Relaxed surfaces of KV2Se2N (P4/mmm)

Miller indices refer to the conventional cell with roughly a = 4.0 Å, c = 7.3 Å. A slab's termination, or an adsorbate's site, needn't be the most stable one. Unless it was free, the lattice is the bulk crystal's, which may come from another functional.

A (001) slab (4 K, 4 N, 8 Se and 8 V atoms), relaxed in r2SCAN:
24
Lattice="5.5844 0 0 0 5.5844 0 0 0 30.3373" pbc="T T F"
K 0 0 8.326
Se 2.792 0 9.737
Se 0 2.792 9.737
N 0 0 11.451
V 1.401 1.401 11.475
V 4.183 1.401 11.476
N 2.792 2.792 11.5
V 1.401 4.183 11.476
V 4.183 4.183 11.475
Se 2.792 0 13.215
Se 0 2.792 13.215
K 0 0 15.175
K 2.792 2.792 15.162
Se 2.792 0 17.122
Se 0 2.792 17.122
N 0 0 18.837
V 1.391 1.391 18.862
V 4.193 1.391 18.862
N 2.792 2.792 18.886
V 1.391 4.193 18.862
V 4.193 4.193 18.862
Se 2.792 0 20.601
Se 0 2.792 20.601
K 2.792 2.792 22.012

A (001) slab (2 K, 2 N, 4 Se and 4 V atoms, net moment 0.2 μB), relaxed in r2SCAN with the first 6 atoms held:
12
Lattice="3.9488 0 0 0 3.9488 0 0 0 28.3837" pbc="T T F"
Se 1.974 1.974 11.261
K 0 0 13.215
Se 1.974 1.974 15.169
N 0 0 16.909
V 1.974 0 16.909
V 0 1.974 16.909
Se 1.974 1.974 7.821
V 1.974 0 9.496
V 0 1.974 9.497
N 0 0 9.582
Se 1.974 1.974 18.699
K 0 0 20.1
